Relaxed structures: Pm-3m LuMg(111) on P63/mmc BaAgP(0001)

3 cells of LuMg(111) on 4 of BaAgP(0001), with [11-2] along [1-210]; the film is strained by −1.3% and −1.3% in the plane and +0.6% along its normal. The learned potential PET-MAD placed the film on the substrate, for up to three pairs of terminations. DFT then relaxed up to 6 Å on each side of the interface, with the rest of the substrate held and the rest of the film rigid, and the same atoms of each slab alone.

The interface (20 Ag, 20 Ba, 18 Lu, 18 Mg and 20 P atoms), relaxed in r2SCAN+rVV10:
96
Lattice="4.4837 7.7661 0 -8.9675 0 0 0 0 48" pbc="T T F"
Ba -4.486 0.079 7.021
Ba -0.002 0.079 7.021
Ag -4.486 5.013 8.664
Ag -0.002 5.013 8.664
P -2.243 6.474 8.715
P 2.241 6.474 8.715
Ag -6.725 1.42 8.922
Ag -2.241 1.42 8.922
P -4.484 2.541 9.063
P -0.001 2.541 9.063
Ba -2.244 3.928 11.056
Ba 2.24 3.928 11.056
Ba -4.487 7.725 11.084
Ba -0.003 7.725 11.084
P -6.726 1.294 13.289
P -2.242 1.294 13.289
Ag -4.484 2.589 13.289
Ag 0 2.589 13.289
P -4.484 5.177 13.289
P 0 5.177 13.289
Ag -2.242 6.472 13.289
Ag 2.242 6.472 13.289
Ba -4.484 0 15.505
Ba 0 0 15.505
Ba -2.242 3.883 15.505
Ba 2.242 3.883 15.505
Ag -6.726 1.294 17.721
Ag -2.242 1.294 17.721
P -4.484 2.589 17.721
P 0 2.589 17.721
Ag -4.484 5.177 17.721
Ag 0 5.177 17.721
P -2.242 6.472 17.721
P 2.242 6.472 17.721
Ba -4.484 0 19.937
Ba 0 0 19.937
Ba -2.242 3.883 19.937
Ba 2.242 3.883 19.937
P -6.726 1.294 22.153
P -2.242 1.294 22.153
Ag -4.484 2.589 22.153
Ag 0 2.589 22.153
P -4.484 5.177 22.153
P 0 5.177 22.153
Ag -2.242 6.472 22.153
Ag 2.242 6.472 22.153
Ba -2.154 3.89 24.311
Ba 2.154 3.92 24.277
Ba -4.48 7.699 24.286
Ba -0.023 7.765 24.525
P -2.349 6.336 26.249
P 2.254 6.442 26.294
P 0.043 2.693 26.525
Ag -1.903 1.171 26.727
Ag -6.963 1.123 26.785
Ag -0.025 5.296 27.31
P -4.503 1.432 27.813
Ag -4.443 6.878 27.756
Ba -6.231 4.031 28.156
Ba -2.63 3.914 28.402
Mg -1.575 7.136 28.692
Lu 1.626 7.226 28.912
Mg 0.364 1.597 29.152
Lu -4.809 1.728 30.542
Mg -4.472 6.705 30.531
Lu -0.083 4.655 30.629
Mg -1.674 1.758 31.384
Mg -6.094 4.522 31.629
Mg -1.766 7.01 31.693
Lu -7.721 1.949 32.513
Lu -3.118 4.304 32.61
Lu 1.298 7.061 32.577
Mg -4.639 7.016 33.571
Mg -4.74 1.842 33.718
Mg -0.173 4.494 33.737
Lu -1.686 1.87 34.769
Lu -6.17 4.459 34.769
Lu -1.686 7.047 34.769
Mg -7.664 1.87 35.846
Mg -3.18 4.459 35.846
Mg 1.303 7.047 35.846
Lu -4.676 1.871 36.864
Lu -0.192 4.46 36.864
Lu -4.676 7.049 36.864
Mg -1.684 1.871 37.968
Mg -6.168 4.46 37.968
Mg -1.684 7.049 37.968
Lu -7.662 1.874 39.101
Lu -3.179 4.463 39.101
Lu 1.305 7.052 39.101
Mg -4.672 1.871 40.029
Mg -0.188 4.46 40.029
Mg -4.672 7.049 40.029
Lu -1.683 1.874 41.098
Lu -6.167 4.463 41.098
Lu -1.683 7.051 41.098

The strained slab of Pm-3m LuMg(111) alone (18 Lu and 18 Mg atoms), relaxed in r2SCAN+rVV10:
36
Lattice="4.4837 7.7661 0 -8.9675 0 0 0 0 25.6" pbc="T T F"
Mg -7.673 1.78 6.988
Mg -3.19 4.369 6.988
Mg 1.294 6.957 6.988
Lu -4.679 1.771 8.147
Lu -0.196 4.36 8.147
Lu -4.679 6.948 8.147
Mg -1.694 1.778 8.859
Mg -6.178 4.367 8.859
Mg -1.694 6.956 8.859
Lu -7.675 1.782 10.053
Lu -3.191 4.371 10.053
Lu 1.293 6.959 10.053
Mg -4.686 1.782 11.217
Mg -0.202 4.371 11.217
Mg -4.686 6.96 11.217
Lu -1.701 1.788 12.223
Lu -6.184 4.377 12.223
Lu -1.701 6.965 12.223
Mg -7.679 1.788 13.3
Mg -3.195 4.377 13.3
Mg 1.289 6.965 13.3
Lu -4.69 1.789 14.318
Lu -0.207 4.378 14.318
Lu -4.69 6.967 14.318
Mg -1.699 1.789 15.422
Mg -6.183 4.378 15.422
Mg -1.699 6.967 15.422
Lu -7.677 1.792 16.555
Lu -3.193 4.381 16.555
Lu 1.291 6.97 16.555
Mg -4.686 1.789 17.483
Mg -0.203 4.378 17.483
Mg -4.686 6.967 17.483
Lu -1.698 1.792 18.552
Lu -6.182 4.38 18.552
Lu -1.698 6.969 18.552

The interface (20 Ag, 20 Ba, 18 Lu, 18 Mg and 20 P atoms), relaxed in r2SCAN+rVV10:
96
Lattice="4.4837 7.7661 0 -8.9675 0 0 0 0 48" pbc="T T F"
Ba -4.486 0.079 6.901
Ba -0.002 0.079 6.901
Ag -4.486 5.013 8.544
Ag -0.002 5.013 8.544
P -2.243 6.474 8.595
P 2.241 6.474 8.595
Ag -6.725 1.42 8.803
Ag -2.241 1.42 8.803
P -4.484 2.541 8.944
P -0.001 2.541 8.944
Ba -2.244 3.928 10.936
Ba 2.24 3.928 10.936
Ba -4.487 7.725 10.964
Ba -0.003 7.725 10.964
P -6.726 1.294 13.169
P -2.242 1.294 13.169
Ag -4.484 2.589 13.169
Ag 0 2.589 13.169
P -4.484 5.177 13.169
P 0 5.177 13.169
Ag -2.242 6.472 13.169
Ag 2.242 6.472 13.169
Ba -4.484 0 15.385
Ba 0 0 15.385
Ba -2.242 3.883 15.385
Ba 2.242 3.883 15.385
Ag -6.726 1.294 17.601
Ag -2.242 1.294 17.601
P -4.484 2.589 17.601
P 0 2.589 17.601
Ag -4.484 5.177 17.601
Ag 0 5.177 17.601
P -2.242 6.472 17.601
P 2.242 6.472 17.601
Ba -4.484 0 19.817
Ba 0 0 19.817
Ba -2.242 3.883 19.817
Ba 2.242 3.883 19.817
P -6.726 1.294 22.034
P -2.242 1.294 22.034
Ag -4.484 2.589 22.034
Ag 0 2.589 22.034
P -4.484 5.177 22.034
P 0 5.177 22.034
Ag -2.242 6.472 22.034
Ag 2.242 6.472 22.034
Ba 0 0.035 24.103
Ba -2.278 3.912 24.249
Ba -4.537 0.134 24.318
Ba -6.661 3.838 24.302
P 2.383 6.515 26.063
P -2.379 6.484 26.223
P 0.057 2.659 26.29
Ag 0.097 5.447 26.463
Ag -2.161 1.454 26.734
P -4.459 2.503 26.963
Ag -4.584 5.325 27.211
Lu -8.418 0.416 27.744
Ag -5.549 0.044 28.031
Ba -1.785 4.168 28.472
Lu 1.813 7.094 28.539
Ba 2 3.643 28.768
Lu -4.214 1.933 29.711
Mg -4.494 5.984 30.128
Mg -1.174 1.353 30.611
Mg -1.057 6.758 30.591
Lu -7.181 1.343 31.712
Lu 1.785 6.677 31.87
Lu -2.748 4.07 31.961
Mg 0.26 4.029 32.655
Mg -4.243 1.416 32.881
Mg -4.225 6.718 32.964
Lu -5.709 4.043 33.734
Lu -1.237 1.511 33.892
Lu -1.205 6.625 33.864
Mg -7.202 1.475 34.978
Mg -2.718 4.064 34.978
Mg 1.765 6.653 34.978
Lu -4.213 1.475 36.056
Lu 0.271 4.064 36.056
Lu -4.213 6.653 36.056
Mg -1.223 1.474 37.009
Mg -5.706 4.063 37.009
Mg -1.223 6.651 37.009
Lu -7.203 1.478 38.197
Lu -2.719 4.067 38.197
Lu 1.765 6.655 38.197
Mg -4.213 1.474 39.391
Mg 0.271 4.062 39.391
Mg -4.213 6.651 39.391
Lu -1.225 1.475 40.087
Lu -5.709 4.063 40.087
Lu -1.225 6.652 40.087
Mg -7.204 1.476 41.211
Mg -2.72 4.065 41.211
Mg 1.763 6.653 41.211

The strained slab of Pm-3m LuMg(111) alone (18 Lu and 18 Mg atoms), relaxed in r2SCAN+rVV10:
36
Lattice="4.4837 7.7661 0 -8.9675 0 0 0 0 25.6" pbc="T T F"
Lu -4.015 1.915 7.075
Lu 0.478 4.514 7.074
Lu -4.004 7.1 7.077
Mg -1.026 1.932 8.044
Mg -5.509 4.519 8.055
Mg -1.025 7.107 8.069
Lu -7.007 1.929 9.055
Lu -2.519 4.509 9.052
Lu 1.972 7.107 9.054
Mg -4.022 1.929 10.202
Mg 0.467 4.525 10.201
Mg -4.012 7.107 10.203
Lu -1.032 1.937 11.233
Lu -5.514 4.527 11.238
Lu -1.031 7.114 11.244
Mg -7.012 1.941 12.327
Mg -2.529 4.529 12.327
Mg 1.955 7.118 12.327
Lu -4.023 1.941 13.404
Lu 0.461 4.529 13.404
Lu -4.023 7.118 13.404
Mg -1.033 1.939 14.357
Mg -5.516 4.528 14.357
Mg -1.033 7.117 14.357
Lu -7.013 1.943 15.546
Lu -2.529 4.532 15.546
Lu 1.955 7.121 15.546
Mg -4.023 1.939 16.74
Mg 0.461 4.528 16.74
Mg -4.023 7.116 16.74
Lu -1.035 1.94 17.436
Lu -5.518 4.529 17.436
Lu -1.035 7.117 17.436
Mg -7.014 1.941 18.559
Mg -2.53 4.53 18.559
Mg 1.953 7.119 18.559
